Relaxed structures from a DFT study of a vacancy on Si's site in SiC (P63mc); 4H polytype, hexagonal (h) Si site

They can include metastable forms, forms that only their symmetry keeps from distorting, and reference structures, such as a clean host or a free molecule. Many lattices were held, and may come from another functional.

A supercell with the defect (36 C and 35 Si atoms, charge +2), relaxed in r2SCAN:
71
Lattice="9.228 0 0 4.614 7.9917 0 0 0 10.0714" pbc="T T T"
C 1.742 2.781 1.807
C 7.484 2.781 1.807
C 4.613 7.755 1.807
C 4.612 2.675 1.876
C 3.086 5.322 1.876
C 6.142 5.321 1.876
C 9.227 5.335 1.887
C 7.696 7.987 1.887
C 10.759 7.987 1.887
Si 3.084 1.739 2.546
Si 6.142 1.74 2.545
Si 4.613 4.439 2.529
Si 7.716 4.465 2.546
Si 10.739 4.465 2.545
Si 6.186 7.113 2.545
Si 9.227 7.103 2.529
Si 12.268 7.113 2.546
C 3.082 1.769 4.417
C 6.144 1.77 4.417
C 4.613 4.439 4.414
C 7.691 4.449 4.417
C 10.764 4.448 4.417
C 6.159 7.099 4.417
C 9.227 7.103 4.417
C 12.294 7.1 4.417
C 9.227 1.775 4.663
Si 1.577 2.686 5.024
Si 4.613 2.666 5.039
Si 7.649 2.687 5.023
Si 3.078 5.326 5.039
Si 6.148 5.326 5.039
Si 4.613 7.945 5.024
Si 9.228 5.335 5.052
Si 7.695 7.987 5.052
Si 10.758 7.988 5.052
C 9.228 0.003 6.928
C 4.613 2.66 6.921
C 7.692 2.661 6.928
C 10.762 2.662 6.928
C 6.154 5.328 6.921
C 9.227 5.329 6.928
C 12.301 5.329 6.921
C 7.691 7.99 6.928
C 10.763 7.99 6.928
Si 1.544 0.883 7.544
Si 7.682 0.883 7.544
Si 3.085 3.557 7.538
Si 6.141 3.557 7.538
Si 9.227 3.559 7.544
Si 4.613 6.204 7.538
Si 4.613 0.885 7.556
Si 7.691 6.216 7.556
Si 10.763 6.216 7.556
C 1.54 0.886 9.442
C 4.613 0.886 9.449
C 7.686 0.886 9.442
C 3.083 3.556 9.436
C 6.143 3.556 9.436
C 9.227 3.555 9.442
C 4.613 6.206 9.436
C 7.69 6.216 9.449
C 10.764 6.216 9.449
Si 9.227 0.011 10.031
Si 7.7 2.657 10.031
Si 10.755 2.657 10.031
Si 4.613 2.657 10.059
Si 6.157 5.33 10.059
Si 9.227 5.331 10.068
Si 12.297 5.331 10.059
Si 7.693 7.989 10.068
Si 10.762 7.989 10.068

A supercell with the defect (128 C and 127 Si atoms, charge +2), relaxed in r2SCAN:
255
Lattice="12.304 0 0 6.152 10.6556 0 0 0 20.1428" pbc="T T T"
Si 6.151 5.327 -0.002
C 1.712 2.764 1.817
C 10.575 2.77 1.808
C 6.149 10.432 1.805
C 4.622 2.67 1.883
C 7.681 2.671 1.882
C 3.084 5.332 1.883
C 6.152 5.328 1.888
C 9.219 5.334 1.885
C 12.302 5.336 1.887
C 4.616 7.98 1.882
C 7.691 7.981 1.884
C 10.767 7.992 1.889
C 13.838 7.992 1.889
C 9.235 10.649 1.887
C 15.369 10.649 1.887
C 12.303 10.652 1.889
Si 3.085 1.745 2.543
Si 9.216 1.742 2.543
Si 6.152 1.759 2.533
Si 4.616 4.441 2.528
Si 7.69 4.443 2.526
Si 10.779 4.468 2.538
Si 13.821 4.462 2.543
Si 6.155 7.102 2.526
Si 9.238 7.11 2.529
Si 12.303 7.113 2.525
Si 15.365 7.112 2.532
Si 7.722 9.765 2.538
Si 10.774 9.762 2.525
Si 13.832 9.762 2.526
Si 16.882 9.772 2.542
C 3.087 1.773 4.419
C 6.153 1.774 4.416
C 9.22 1.773 4.417
C 4.615 4.441 4.415
C 7.691 4.441 4.415
C 10.765 4.451 4.416
C 13.844 4.451 4.419
C 6.153 7.105 4.414
C 9.231 7.106 4.415
C 12.305 7.106 4.416
C 15.379 7.107 4.416
C 7.699 9.762 4.416
C 10.768 9.768 4.416
C 13.842 9.768 4.416
C 16.911 9.763 4.417
C 12.306 1.778 4.637
Si 1.574 2.685 5.03
Si 4.623 2.667 5.046
Si 7.681 2.668 5.045
Si 10.731 2.685 5.026
Si 3.083 5.334 5.046
Si 6.152 5.328 5.044
Si 9.221 5.335 5.045
Si 4.613 7.982 5.045
Si 7.692 7.982 5.045
Si 10.768 7.993 5.047
Si 13.84 7.993 5.048
Si 6.153 10.615 5.026
Si 12.304 10.653 5.048
Si 12.304 5.337 5.052
Si 9.236 10.651 5.053
Si 15.372 10.651 5.053
C 0.001 0.003 6.929
C 6.152 -0.001 6.928
C 9.227 -0.001 6.928
C 1.539 2.664 6.933
C 4.616 2.664 6.926
C 7.688 2.664 6.925
C 10.769 2.663 6.93
C 3.077 5.33 6.926
C 6.152 5.328 6.925
C 9.228 5.33 6.925
C 12.304 5.33 6.928
C 4.613 7.991 6.925
C 7.692 7.99 6.925
C 10.766 7.992 6.927
C 13.842 7.992 6.928
C 9.229 10.654 6.928
Si 1.543 0.885 7.559
Si 4.616 0.887 7.563
Si 7.686 0.887 7.563
Si 10.761 0.885 7.559
Si 3.087 3.558 7.561
Si 6.151 3.553 7.562
Si 9.216 3.559 7.559
Si 12.304 3.557 7.559
Si 4.615 6.214 7.562
Si 7.688 6.214 7.562
Si 10.764 6.218 7.563
Si 13.842 6.218 7.563
Si 6.152 8.865 7.559
Si 9.229 8.877 7.563
Si 12.303 8.879 7.563
Si 15.378 8.877 7.563
C 1.536 0.887 9.448
C 7.688 0.886 9.45
C 10.764 0.887 9.447
C 9.227 3.55 9.448
C 3.074 3.55 9.449
C 6.15 3.55 9.45
C 12.302 3.55 9.448
C 4.613 6.214 9.45
C 7.688 6.214 9.45
C 6.15 8.879 9.447
C 15.378 8.878 9.45
C 4.613 0.886 9.45
C 10.764 6.215 9.45
C 13.84 6.215 9.45
C 9.227 8.878 9.45
C 12.302 8.878 9.451
Si 0 -0.001 10.074
Si 1.538 2.664 10.074
Si 4.615 2.662 10.075
Si 7.688 2.662 10.075
Si 10.765 2.664 10.074
Si 6.151 5.327 10.076
Si 9.228 5.33 10.075
Si 12.303 5.33 10.075
Si 15.379 5.329 10.075
Si 7.692 7.99 10.075
Si 10.766 7.991 10.076
Si 13.84 7.991 10.076
Si 16.915 7.99 10.075
Si 9.229 10.654 10.075
Si 12.303 10.654 10.076
Si 15.377 10.654 10.075
C 0 0 11.958
C 3.076 0 11.959
C 6.152 0 11.961
C 9.228 0 11.959
C 1.538 2.664 11.958
C 4.614 2.664 11.96
C 7.691 2.664 11.96
C 10.766 2.664 11.958
C 3.076 5.328 11.96
C 6.152 5.328 11.961
C 9.228 5.327 11.96
C 12.304 5.328 11.959
C 4.615 7.992 11.96
C 7.689 7.992 11.96
C 10.766 7.992 11.961
C 13.842 7.992 11.961
Si 3.078 1.777 12.588
Si 6.153 1.776 12.589
Si 9.229 1.777 12.588
Si 12.305 1.777 12.586
Si 4.615 4.441 12.589
Si 7.691 4.441 12.589
Si 10.767 4.441 12.588
Si 13.843 4.441 12.588
Si 6.153 7.104 12.589
Si 9.229 7.105 12.589
Si 12.305 7.105 12.59
Si 15.381 7.105 12.589
Si 7.692 9.768 12.588
Si 10.767 9.768 12.59
Si 13.843 9.768 12.59
Si 16.919 9.769 12.588
C 3.079 1.778 14.482
C 6.155 1.778 14.484
C 9.231 1.778 14.482
C 12.307 1.778 14.481
C 4.616 4.442 14.484
C 7.693 4.442 14.484
C 10.769 4.442 14.482
C 13.844 4.442 14.482
C 6.154 7.106 14.484
C 9.231 7.106 14.484
C 12.307 7.106 14.484
C 15.382 7.107 14.484
C 7.693 9.77 14.482
C 10.769 9.77 14.483
C 13.844 9.77 14.483
C 16.92 9.77 14.482
Si 0.002 0.001 15.097
Si 3.079 0.001 15.1
Si 6.154 0.001 15.103
Si 9.228 0.001 15.1
Si 1.54 2.666 15.097
Si 4.616 2.665 15.101
Si 7.692 2.665 15.101
Si 10.768 2.665 15.097
Si 3.077 5.329 15.101
Si 6.154 5.329 15.102
Si 9.23 5.329 15.1
Si 12.306 5.33 15.101
Si 4.616 7.994 15.101
Si 7.692 7.993 15.1
Si 10.768 7.993 15.103
Si 13.843 7.993 15.103
C 0.001 0.002 16.99
C 3.078 0 16.993
C 6.153 0 16.995
C 9.227 0 16.993
C 1.539 2.665 16.99
C 4.616 2.663 16.994
C 7.69 2.663 16.995
C 10.767 2.664 16.99
C 3.076 5.33 16.994
C 6.153 5.329 16.996
C 9.229 5.33 16.995
C 12.305 5.33 16.993
C 4.613 7.993 16.996
C 7.692 7.992 16.995
C 10.767 7.993 16.995
C 13.842 7.993 16.995
Si 1.541 0.887 17.608
Si 4.615 0.886 17.619
Si 7.688 0.886 17.619
Si 10.763 0.886 17.606
Si 3.076 3.552 17.608
Si 6.152 3.553 17.618
Si 9.229 3.552 17.607
Si 12.304 3.555 17.608
Si 4.615 6.215 17.618
Si 7.69 6.215 17.619
Si 10.767 6.218 17.619
Si 13.841 6.218 17.619
Si 6.153 8.88 17.606
Si 9.23 8.879 17.619
Si 12.304 8.879 17.621
Si 15.377 8.879 17.619
C 1.54 0.885 19.511
C 4.612 0.885 19.519
C 7.688 0.885 19.519
C 10.759 0.884 19.509
C 3.082 3.555 19.513
C 6.15 3.551 19.518
C 9.217 3.556 19.515
C 12.302 3.554 19.511
C 4.612 6.214 19.519
C 7.688 6.214 19.52
C 10.764 6.214 19.519
C 13.839 6.214 19.519
C 6.15 8.867 19.516
C 9.226 8.878 19.519
C 12.302 8.878 19.52
C 15.377 8.878 19.519
Si 12.302 0.017 20.102
Si 4.614 2.658 20.136
Si 7.687 2.658 20.135
Si 10.779 2.653 20.104
Si 13.827 2.655 20.111
Si 9.23 5.331 20.139
Si 12.303 5.331 20.137
Si 15.375 5.33 20.137
Si 7.694 7.991 20.139
Si 10.767 7.992 20.14
Si 13.838 7.991 20.14
Si 16.911 7.991 20.136
Si 9.231 10.652 20.137
Si 12.302 10.652 20.14
Si 15.373 10.651 20.136

A supercell with the defect (36 C and 35 Si atoms, charge +2), relaxed in HSE06 with r2SCAN's correction to the forces for the k-mesh:
71
Lattice="9.2062 0 0 4.6031 7.9728 0 0 0 10.0483" pbc="T T T"
C 1.733 2.771 1.81
C 7.472 2.769 1.807
C 4.6 7.741 1.807
C 4.604 2.669 1.874
C 3.08 5.31 1.875
C 6.129 5.308 1.875
C 9.206 5.321 1.884
C 7.677 7.968 1.884
C 10.732 7.967 1.884
Si 3.085 1.735 2.544
Si 6.125 1.733 2.544
Si 4.606 4.432 2.526
Si 7.699 4.464 2.543
Si 10.718 4.463 2.543
Si 6.179 7.094 2.542
Si 9.207 7.088 2.525
Si 12.235 7.096 2.545
C 3.082 1.771 4.409
C 6.135 1.771 4.409
C 4.609 4.435 4.406
C 7.68 4.445 4.409
C 10.745 4.446 4.408
C 6.152 7.09 4.408
C 9.211 7.093 4.409
C 12.27 7.09 4.41
C 9.212 1.779 4.658
Si 1.585 2.69 5.018
Si 4.605 2.665 5.031
Si 7.626 2.69 5.018
Si 3.074 5.317 5.031
Si 6.136 5.317 5.032
Si 9.209 5.327 5.045
Si 4.605 7.921 5.02
Si 7.681 7.972 5.045
Si 10.735 7.972 5.045
C 0.001 0.003 6.913
C 4.603 2.654 6.908
C 7.676 2.654 6.912
C 10.737 2.655 6.912
C 6.141 5.316 6.908
C 9.206 5.317 6.915
C 12.272 5.317 6.907
C 7.674 7.971 6.915
C 10.738 7.971 6.916
Si 1.538 0.879 7.53
Si 4.6 0.881 7.542
Si 7.662 0.878 7.529
Si 3.076 3.547 7.525
Si 6.125 3.546 7.525
Si 9.204 3.549 7.529
Si 4.6 6.187 7.527
Si 7.671 6.199 7.543
Si 10.736 6.199 7.543
C 1.531 0.879 9.423
C 4.597 0.88 9.43
C 7.663 0.878 9.421
C 3.07 3.542 9.418
C 6.125 3.542 9.418
C 9.201 3.542 9.422
C 4.598 6.186 9.417
C 7.667 6.196 9.43
C 10.734 6.196 9.43
Si 9.203 0.007 10.002
Si 4.6 2.65 10.037
Si 7.679 2.649 10.002
Si 10.729 2.65 10.004
Si 6.139 5.317 10.038
Si 9.203 5.318 10.045
Si 12.268 5.316 10.038
Si 7.672 7.968 10.045
Si 10.733 7.968 10.045

A supercell with the defect (36 C and 35 Si atoms, charge +2), relaxed in PBEsol with r2SCAN's correction to the forces for the k-mesh:
71
Lattice="9.2371 0 0 4.6185 7.9995 0 0 0 10.0796" pbc="T T T"
C 1.744 2.783 1.81
C 7.498 2.782 1.813
C 4.62 7.771 1.815
C 4.617 2.677 1.881
C 3.089 5.328 1.882
C 6.148 5.325 1.881
C 9.237 5.341 1.89
C 7.705 7.994 1.889
C 10.769 7.995 1.89
Si 6.153 1.745 2.549
Si 4.621 4.446 2.536
Si 9.24 7.112 2.533
Si 3.091 1.742 2.551
Si 7.727 4.469 2.551
Si 10.753 4.471 2.55
Si 6.194 7.124 2.551
Si 12.285 7.124 2.551
C 3.093 1.776 4.425
C 6.155 1.778 4.424
C 4.625 4.45 4.423
C 7.705 4.461 4.425
C 10.782 4.46 4.424
C 6.174 7.112 4.425
C 9.243 7.117 4.422
C 12.312 7.113 4.425
C 9.243 1.783 4.656
Si 1.579 2.69 5.026
Si 4.622 2.673 5.046
Si 7.664 2.691 5.026
Si 3.085 5.335 5.047
Si 6.159 5.335 5.046
Si 4.621 7.961 5.027
Si 6.154 0 5.058
Si 9.241 5.345 5.058
Si 7.707 7.998 5.058
C 0.001 0.003 6.936
C 4.618 2.662 6.931
C 7.7 2.664 6.936
C 10.773 2.665 6.935
C 6.161 5.334 6.931
C 9.237 5.335 6.936
C 12.314 5.335 6.932
C 7.701 7.998 6.936
C 10.775 7.997 6.936
Si 3.086 3.558 7.547
Si 6.147 3.558 7.547
Si 4.617 6.209 7.547
Si 1.544 0.882 7.551
Si 4.616 0.883 7.565
Si 7.689 0.882 7.552
Si 9.234 3.56 7.551
Si 7.698 6.22 7.565
Si 10.772 6.221 7.565
C 1.536 0.88 9.45
C 3.079 3.555 9.448
C 6.143 3.553 9.448
C 9.229 3.554 9.45
C 4.611 6.208 9.448
C 4.611 0.882 9.459
C 7.686 0.881 9.451
C 7.691 6.217 9.459
C 10.767 6.217 9.459
Si 9.232 0.011 10.046
Si 7.704 2.658 10.045
Si 10.76 2.657 10.042
Si 4.614 2.657 10.072
Si 6.159 5.333 10.072
Si 9.232 5.334 10.078
Si 12.305 5.334 10.072
Si 7.696 7.994 10.078
Si 10.769 7.995 10.078
